Relaxed crystal structures

LiMnO2 (I41/amd), relaxed in r2SCAN:
{"group": "I4_1/amd", "origin": 1, "cell": {"a": 4.118, "c": 8.209}, "sites": [["Mn", "4a", 0, 0, 0], ["Li", "4b", 0, 0, 0.5], ["O", "8e", 0, 0, 0.2357]]}

Li4MnO3 (Cm), relaxed in r2SCAN:
{"group": "Im", "cell": {"a": 9.899, "b": 3.162, "c": 4.797, "beta": 88.64}, "sites": [["Mn", "2a", 0.008, 0, 0], ["Li", "2a", 0.961, 0, 0.4954], ["Li", "2a", 0.14, 0.5, 0.5117], ["Li", "2a", 0.2813, 0, -0.0079], ["Li", "2a", 0.3044, 0, 0.4942], ["O", "2a", 0.1402, 0, 0.2951], ["O", "2a", 0.3211, 0.5, 0.7276], ["O", "2a", 0.9626, 0.5, 0.7357]]}

Li4MnO3 (Imm2), relaxed in r2SCAN:
{"group": "Imm2", "cell": {"a": 3.655, "b": 3.322, "c": 13.19}, "sites": [["Mn", "2a", 0, 0, 0.006], ["Li", "2a", 0, 0, 0.2521], ["Li", "2a", 0, 0, 0.4399], ["Li", "2a", 0, 0, 0.6332], ["Li", "2a", 0, 0, 0.8084], ["O", "2b", 0.5, 0, 0.0402], ["O", "2b", 0, 0.5, 0.2161], ["O", "2b", 0.5, 0, 0.3946]]}

Li4MnO3 (I-4m2), relaxed in r2SCAN:
{"group": "I-4m2", "cell": {"a": 3.231, "c": 14.14}, "sites": [["Mn", "2a", 0, 0, 0], ["Li", "4e", 0, 0, 0.1809], ["Li", "4e", 0, 0, 0.3449], ["O", "4f", 0, 0.5, 0.9087], ["O", "2c", 0, 0.5, 0.25]]}

Li4MnO3 (Imm2), relaxed in r2SCAN:
{"group": "Imm2", "cell": {"a": 10.331, "b": 3.195, "c": 4.648}, "sites": [["Mn", "2a", 0, 0, 0], ["Li", "4c", 0.134, 0.5, 0.4464], ["Li", "4c", 0.1918, 0.5, 0.9517], ["O", "2b", 0, 0.5, 0.7375], ["O", "4c", 0.177, 0, 0.1836]]}
